Relaxed crystal structures

Gd5Y3O12 (I212121), relaxed in r2SCAN+rVV10:
{"group": "I2_12_12_1", "cell": {"a": 10.692, "b": 10.698, "c": 10.706}, "sites": [["Gd", "4a", 0.032, 0, 0.25], ["Gd", "4b", 0.25, 0.4688, 0], ["Gd", "4b", 0.25, 0.9677, 0], ["Gd", "4c", 0, 0.25, 0.0314], ["Gd", "4c", 0, 0.25, 0.5329], ["Y", "4a", 0.5327, 0, 0.25], ["Y", "8d", 0.2488, 0.2498, 0.7507], ["O", "8d", 0.1086, 0.3496, 0.8778], ["O", "8d", 0.1111, 0.1529, 0.3786], ["O", "8d", 0.1197, 0.109, 0.6536], ["O", "8d", 0.1218, 0.3895, 0.1523], ["O", "8d", 0.1519, 0.3791, 0.612], ["O", "8d", 0.1526, 0.1215, 0.1101]]}

YMn2O5 (Pbam), relaxed in r2SCAN+rVV10:
{"group": "Pbam", "cell": {"a": 7.208, "b": 8.473, "c": 5.635}, "sites": [["Y", "4g", 0.1375, 0.328, 0], ["Mn", "4e", 0, 0, 0.2555], ["Mn", "4h", 0.0891, 0.6493, 0.5], ["O", "4f", 0, 0.5, 0.2713], ["O", "4g", 0.1636, 0.0551, 0], ["O", "4h", 0.1526, 0.0673, 0.5], ["O", "8i", 0.1044, 0.794, 0.2445]]}

MnIrO4 (I41md), relaxed in r2SCAN+rVV10:
{"group": "I4_1md", "cell": {"a": 6.283, "c": 6}, "sites": [["Mn", "4a", 0, 0, 0], ["Ir", "4a", 0, 0, 0.498], ["O", "8b", 0, 0.1939, 0.7562], ["O", "8b", 0, 0.1971, 0.2364]]}

MnIrO4 (Cmmm), relaxed in r2SCAN+rVV10:
{"group": "Cmmm", "cell": {"a": 6.262, "b": 6.252, "c": 3.057}, "sites": [["Mn", "2a", 0, 0, 0], ["Ir", "2c", 0.5, 0, 0.5], ["O", "4g", 0.3001, 0, 0], ["O", "4j", 0, 0.191, 0.5]]}
